Relaxed structures from a DFT study of W(CH3NCH2)(N(CH3)2) adsorbed on Si-terminated tetragonal WSi2(112)

They can include metastable forms and reference structures, such as a clean host or a free molecule. Learned potentials proposed many of the starting structures, and made any amorphous part.

A slab (C4H11N2Si60W25), relaxed in rev-vdW-DF2 with the first 48 atoms held:
102
Lattice="12.8777 0 0 -3.2607 9.6582 0 0 0 25" pbc="T T F"
Si 3.079 3.092 6
Si 9.518 3.092 6
Si -0.154 6.311 6
Si 6.285 6.311 6
Si 3.051 9.531 6
Si 9.49 9.531 6
Si 5.51 2.3 6.67
Si 11.949 2.3 6.67
Si 2.276 5.519 6.67
Si 8.715 5.519 6.67
Si -0.957 8.739 6.67
Si 5.482 8.739 6.67
W 1.479 1.485 7.322
W 7.918 1.485 7.322
W 4.685 4.705 7.322
W 11.124 4.705 7.322
W 1.451 7.924 7.322
W 7.89 7.924 7.322
Si 3.887 0.671 7.973
Si 10.326 0.671 7.973
Si 0.654 3.89 7.973
Si 7.093 3.89 7.973
Si 3.86 7.109 7.973
Si 10.299 7.109 7.973
Si 3.085 3.098 8.643
Si 9.524 3.098 8.643
Si -0.148 6.317 8.643
Si 6.29 6.317 8.643
Si 3.057 9.537 8.643
Si 9.496 9.537 8.643
W 5.493 2.283 9.294
W 11.932 2.283 9.294
W 2.26 5.503 9.294
W 8.699 5.503 9.294
W -0.973 8.722 9.294
W 5.465 8.722 9.294
Si 1.462 1.468 9.946
Si 7.901 1.468 9.946
Si 4.668 4.688 9.946
Si 11.107 4.688 9.946
Si 1.435 7.907 9.946
Si 7.874 7.907 9.946
Si 3.893 0.676 10.616
Si 10.332 0.676 10.616
Si 0.66 3.896 10.616
Si 7.099 3.896 10.616
Si 3.866 7.115 10.616
Si 10.304 7.115 10.616
W 3.086 3.087 11.265
W 9.516 3.087 11.259
W -0.165 6.313 11.31
W 6.286 6.322 11.305
W 3.046 9.529 11.276
W 9.481 9.533 11.275
Si 5.504 2.289 11.875
Si 11.949 2.293 11.895
Si 2.271 5.507 11.884
Si 8.712 5.504 11.854
Si -0.972 8.748 11.885
Si 5.477 8.737 11.881
Si 11.104 4.696 12.569
Si 7.882 1.476 12.746
Si 4.647 4.681 12.75
Si 1.431 7.92 12.723
Si 1.438 1.47 12.804
Si 7.862 7.925 12.76
W 3.909 0.708 13.185
W 10.363 0.7 13.198
W 0.674 3.916 13.178
W 7.122 3.909 13.173
W 3.876 7.144 13.192
W 10.309 7.122 13.192
Si 3.031 3.095 13.882
Si 9.521 3.108 13.877
Si 6.195 6.298 13.916
Si 2.995 9.537 13.891
Si 9.472 9.515 13.886
Si -0.197 6.285 14
Si 5.451 2.486 14.378
Si 2.265 5.621 14.374
Si 8.522 5.746 14.402
Si -0.891 8.776 14.387
Si 5.378 8.998 14.373
Si 11.95 2.397 14.547
W 10.996 4.792 15.094
N 9.108 5.44 16.14
H 8.232 3.515 16.329
H 9.773 7.447 16.358
C -0.717 2.461 16.465
N -1.053 3.875 16.639
H 0.321 2.242 16.789
C 8.426 4.404 16.944
H 11.469 1.799 17.022
C 9.271 6.67 16.951
H 7.46 4.787 17.317
H 8.285 7.048 17.273
H 9.061 4.122 17.8
H 0.598 4.422 17.834
C -0.504 4.519 17.821
H -0.751 5.592 17.832
H 9.872 6.45 17.849
H -0.897 4.058 18.747

A slab (C4H11N2Si60W25), relaxed in rev-vdW-DF2 with the first 48 atoms held:
102
Lattice="12.8777 0 0 -3.2607 9.6582 0 0 0 25" pbc="T T F"
Si 3.079 3.092 6
Si 9.518 3.092 6
Si -0.154 6.311 6
Si 6.285 6.311 6
Si 3.051 9.531 6
Si 9.49 9.531 6
Si 5.51 2.3 6.67
Si 11.949 2.3 6.67
Si 2.276 5.519 6.67
Si 8.715 5.519 6.67
Si -0.957 8.739 6.67
Si 5.482 8.739 6.67
W 1.479 1.485 7.322
W 7.918 1.485 7.322
W 4.685 4.705 7.322
W 11.124 4.705 7.322
W 1.451 7.924 7.322
W 7.89 7.924 7.322
Si 3.887 0.671 7.973
Si 10.326 0.671 7.973
Si 0.654 3.89 7.973
Si 7.093 3.89 7.973
Si 3.86 7.109 7.973
Si 10.299 7.109 7.973
Si 3.085 3.098 8.643
Si 9.524 3.098 8.643
Si -0.148 6.317 8.643
Si 6.29 6.317 8.643
Si 3.057 9.537 8.643
Si 9.496 9.537 8.643
W 5.493 2.283 9.294
W 11.932 2.283 9.294
W 2.26 5.503 9.294
W 8.699 5.503 9.294
W -0.973 8.722 9.294
W 5.465 8.722 9.294
Si 1.462 1.468 9.946
Si 7.901 1.468 9.946
Si 4.668 4.688 9.946
Si 11.107 4.688 9.946
Si 1.435 7.907 9.946
Si 7.874 7.907 9.946
Si 3.893 0.676 10.616
Si 10.332 0.676 10.616
Si 0.66 3.896 10.616
Si 7.099 3.896 10.616
Si 3.866 7.115 10.616
Si 10.304 7.115 10.616
W 3.07 3.088 11.272
W 9.513 3.103 11.293
W -0.145 6.304 11.264
W 6.283 6.307 11.259
W 3.055 9.538 11.29
W 9.483 9.522 11.307
Si 5.505 2.297 11.882
Si 11.93 2.3 11.886
Si 2.27 5.509 11.876
Si 8.716 5.514 11.879
Si -0.963 8.728 11.882
Si 5.477 8.731 11.854
Si 7.872 7.903 12.59
Si 1.47 1.469 12.721
Si 4.647 4.686 12.749
Si 7.902 1.475 12.793
Si 11.106 4.695 12.768
Si 1.422 7.902 12.772
W 3.909 0.704 13.186
W 10.35 0.66 13.193
W 0.679 3.92 13.189
W 7.109 3.927 13.183
W 3.875 7.126 13.171
W 10.347 7.141 13.173
Si 3.046 3.087 13.883
Si 9.523 3.08 13.906
Si -0.173 6.309 13.881
Si 6.237 6.315 13.89
Si 3.02 9.525 13.902
Si 9.457 9.48 14.035
Si 12.084 2.257 14.368
Si 5.457 2.481 14.393
Si 2.293 5.618 14.386
Si 8.699 5.607 14.378
Si -0.905 8.8 14.386
Si 5.444 8.776 14.418
W 7.936 7.887 15.216
N 5.949 8.592 16.178
H 9.652 1.001 16.366
H 5.276 6.586 16.417
H -2.868 9.365 16.807
C 9.138 0.21 16.927
N 8.93 7.534 16.861
C 8.995 8.932 16.881
H -1.912 7.037 17.044
C 5.331 7.522 16.99
H 8.082 0.499 17.074
H 9.825 5.652 17.081
H 4.306 7.81 17.285
C 9.974 6.695 17.4
H 8.348 9.477 17.578
H 9.605 0.096 17.916
H 5.937 7.351 17.894
H 9.972 6.743 18.502

A slab (C4H11N2Si60W25), relaxed in rev-vdW-DF2 with the first 48 atoms held:
102
Lattice="12.8777 0 0 -3.2607 9.6582 0 0 0 25" pbc="T T F"
Si 3.079 3.092 6
Si 9.518 3.092 6
Si -0.154 6.311 6
Si 6.285 6.311 6
Si 3.051 9.531 6
Si 9.49 9.531 6
Si 5.51 2.3 6.67
Si 11.949 2.3 6.67
Si 2.276 5.519 6.67
Si 8.715 5.519 6.67
Si -0.957 8.739 6.67
Si 5.482 8.739 6.67
W 1.479 1.485 7.322
W 7.918 1.485 7.322
W 4.685 4.705 7.322
W 11.124 4.705 7.322
W 1.451 7.924 7.322
W 7.89 7.924 7.322
Si 3.887 0.671 7.973
Si 10.326 0.671 7.973
Si 0.654 3.89 7.973
Si 7.093 3.89 7.973
Si 3.86 7.109 7.973
Si 10.299 7.109 7.973
Si 3.085 3.098 8.643
Si 9.524 3.098 8.643
Si -0.148 6.317 8.643
Si 6.29 6.317 8.643
Si 3.057 9.537 8.643
Si 9.496 9.537 8.643
W 5.493 2.283 9.294
W 11.932 2.283 9.294
W 2.26 5.503 9.294
W 8.699 5.503 9.294
W -0.973 8.722 9.294
W 5.465 8.722 9.294
Si 1.462 1.468 9.946
Si 7.901 1.468 9.946
Si 4.668 4.688 9.946
Si 11.107 4.688 9.946
Si 1.435 7.907 9.946
Si 7.874 7.907 9.946
Si 3.893 0.676 10.616
Si 10.332 0.676 10.616
Si 0.66 3.896 10.616
Si 7.099 3.896 10.616
Si 3.866 7.115 10.616
Si 10.304 7.115 10.616
W 3.074 3.119 11.303
W 9.517 3.089 11.273
W -0.154 6.307 11.259
W 6.289 6.302 11.268
W 3.049 9.515 11.266
W 9.493 9.529 11.292
Si 5.505 2.295 11.896
Si 11.939 2.299 11.879
Si 2.265 5.522 11.863
Si 8.707 5.51 11.892
Si -0.965 8.73 11.891
Si 5.488 8.724 11.876
Si 1.421 7.912 12.581
Si 7.907 1.479 12.737
Si 1.47 1.465 12.752
Si 4.687 4.686 12.75
Si 11.109 4.671 12.761
Si 7.87 7.883 12.789
W 3.904 0.696 13.12
W 10.345 0.696 13.18
W 0.679 3.927 13.19
W 7.108 3.896 13.213
W 3.863 7.125 13.196
W 10.348 7.133 13.208
Si 3.046 9.508 13.843
Si 3.103 3.025 13.931
Si 9.516 3.037 13.898
Si -0.129 6.305 13.89
Si 6.271 6.269 13.886
Si 9.481 9.504 13.899
Si -0.741 2.243 14.377
Si 2.438 5.418 14.435
Si 8.9 5.427 14.389
Si -0.796 8.706 14.425
Si 5.582 8.727 14.367
Si 5.68 2.101 14.567
W 1.555 8.045 15.144
N 2.161 6.106 16.166
H 4.21 6.638 16.339
C 5.601 1.267 16.379
H 0.199 5.314 16.407
N 1.741 9.571 16.429
H 6.65 1.225 16.73
C 1.113 5.468 16.996
C 3.411 6.213 16.96
H 5.053 1.939 17.063
H 3.723 5.216 17.32
H 1.463 4.485 17.357
H 3.25 0.54 17.467
C 0.799 9.447 17.548
H 0.326 8.449 17.554
H 3.244 6.871 17.829
H 0.884 6.099 17.87
H 1.318 9.579 18.515

A slab (C4H11N2Si60W25), relaxed in rev-vdW-DF2 with the first 48 atoms held:
102
Lattice="12.8777 0 0 -3.2607 9.6582 0 0 0 25" pbc="T T F"
Si 3.079 3.092 6
Si 9.518 3.092 6
Si -0.154 6.311 6
Si 6.285 6.311 6
Si 3.051 9.531 6
Si 9.49 9.531 6
Si 5.51 2.3 6.67
Si 11.949 2.3 6.67
Si 2.276 5.519 6.67
Si 8.715 5.519 6.67
Si -0.957 8.739 6.67
Si 5.482 8.739 6.67
W 1.479 1.485 7.322
W 7.918 1.485 7.322
W 4.685 4.705 7.322
W 11.124 4.705 7.322
W 1.451 7.924 7.322
W 7.89 7.924 7.322
Si 3.887 0.671 7.973
Si 10.326 0.671 7.973
Si 0.654 3.89 7.973
Si 7.093 3.89 7.973
Si 3.86 7.109 7.973
Si 10.299 7.109 7.973
Si 3.085 3.098 8.643
Si 9.524 3.098 8.643
Si -0.148 6.317 8.643
Si 6.29 6.317 8.643
Si 3.057 9.537 8.643
Si 9.496 9.537 8.643
W 5.493 2.283 9.294
W 11.932 2.283 9.294
W 2.26 5.503 9.294
W 8.699 5.503 9.294
W -0.973 8.722 9.294
W 5.465 8.722 9.294
Si 1.462 1.468 9.946
Si 7.901 1.468 9.946
Si 4.668 4.688 9.946
Si 11.107 4.688 9.946
Si 1.435 7.907 9.946
Si 7.874 7.907 9.946
Si 3.893 0.676 10.616
Si 10.332 0.676 10.616
Si 0.66 3.896 10.616
Si 7.099 3.896 10.616
Si 3.866 7.115 10.616
Si 10.304 7.115 10.616
W 3.07 3.095 11.27
W 9.517 3.086 11.252
W -0.161 6.303 11.252
W 6.287 6.319 11.291
W 3.056 9.529 11.272
W 9.489 9.531 11.313
Si 5.493 2.285 11.877
Si 11.953 2.281 11.936
Si 2.249 5.526 11.882
Si 8.692 5.517 11.861
Si -0.955 8.719 11.897
Si 5.495 8.735 11.889
Si 11.133 4.663 12.514
Si 7.889 1.465 12.732
Si 4.648 4.681 12.738
Si 1.429 7.92 12.748
Si 1.447 1.492 12.776
Si 7.884 7.897 12.828
W 3.9 0.699 13.181
W 10.364 0.718 13.223
W 7.082 3.909 13.164
W 0.665 3.961 13.223
W 10.378 7.053 13.192
W 3.889 7.15 13.175
Si 9.46 3.121 13.849
Si 3.051 3.064 13.883
Si 6.248 6.308 13.9
Si 3.004 9.517 13.889
Si 9.519 9.478 13.93
Si -0.029 6.329 14.079
Si 5.556 2.331 14.374
Si 2.464 5.479 14.376
Si 5.406 8.95 14.393
Si 8.649 5.477 14.464
Si -0.94 8.773 14.494
Si 11.767 2.555 14.573
W 11.01 4.952 14.979
N -0.506 6.452 15.974
C -0.736 7.896 16.239
N 9.132 5.357 16.252
H 9.246 7.464 16.394
H 8.668 3.29 16.459
H 0.579 4.793 16.71
H 0.162 8.313 16.731
H -1.602 8.076 16.896
C 0.317 5.819 17.015
C 8.994 6.602 17.028
C 8.644 4.215 17.051
H 1.248 6.386 17.193
H 7.605 4.39 17.381
H 7.954 6.718 17.382
H 9.284 4.084 17.94
H 9.664 6.585 17.903
H -0.245 5.767 17.964
